Relaxed crystal structures

Ca5Ru2Ge (I4/mcm), relaxed in r2SCAN:
{"group": "I4/mcm", "cell": {"a": 7.551, "c": 14.789}, "sites": [["Ca", "4c", 0, 0, 0], ["Ca", "16l", 0.1761, 0.6761, 0.1412], ["Ge", "4a", 0, 0, 0.25], ["Ru", "8h", 0.3901, 0.8901, 0]]}

Y5Ru2Ge (I4/mcm), relaxed in r2SCAN:
{"group": "I4/mcm", "cell": {"a": 7.482, "c": 13.905}, "sites": [["Y", "4c", 0, 0, 0], ["Y", "16l", 0.1719, 0.6719, 0.1398], ["Ge", "4a", 0, 0, 0.25], ["Ru", "8h", 0.3781, 0.8781, 0]]}

Mg2RuGe (F-43m), relaxed in r2SCAN:
{"group": "F-43m", "cell": {"a": 6.279}, "sites": [["Ge", "4a", 0, 0, 0], ["Mg", "4b", 0.5, 0.5, 0.5], ["Ru", "4c", 0.25, 0.25, 0.25], ["Mg", "4d", 0.75, 0.75, 0.75]]}

Y5Ru2Ge (I4/mcm), relaxed in PBEsol:
{"group": "I4/mcm", "cell": {"a": 7.496, "c": 13.195}, "sites": [["Y", "4c", 0, 0, 0], ["Y", "16l", 0.1639, 0.6639, 0.1398], ["Ge", "4a", 0, 0, 0.25], ["Ru", "8h", 0.3659, 0.8659, 0]]}

Mg2RuGe (P63/mmc), relaxed in r2SCAN:
{"group": "P6_3/mmc", "cell": {"a": 4.256, "c": 8.893}, "sites": [["Ge", "2b", 0, 0, 0.25], ["Ru", "2c", "1/3", "2/3", 0.25], ["Mg", "4f", "1/3", "2/3", 0.5821]]}

Mg3Ru2Ge (Fd-3m), relaxed in r2SCAN:
{"group": "Fd-3m", "origin": 2, "cell": {"a": 11.712}, "sites": [["Mg", "48f", 0.321, 0.125, 0.125], ["Ru", "32e", 0.2903, 0.2903, 0.2903], ["Ge", "16d", 0.5, 0.5, 0.5]]}

Mg2Ru2Ge (P4/mbm), relaxed in r2SCAN:
{"group": "P4/mbm", "cell": {"a": 6.235, "c": 4.278}, "sites": [["Ge", "2a", 0, 0, 0], ["Ru", "4g", 0.3595, 0.8595, 0], ["Mg", "4h", 0.1654, 0.6654, 0.5]]}

Mg2Ru2Ge (P4/mbm), relaxed in PBEsol:
{"group": "P4/mbm", "cell": {"a": 6.22, "c": 4.251}, "sites": [["Ge", "2a", 0, 0, 0], ["Ru", "4g", 0.3593, 0.8593, 0], ["Mg", "4h", 0.1653, 0.6653, 0.5]]}
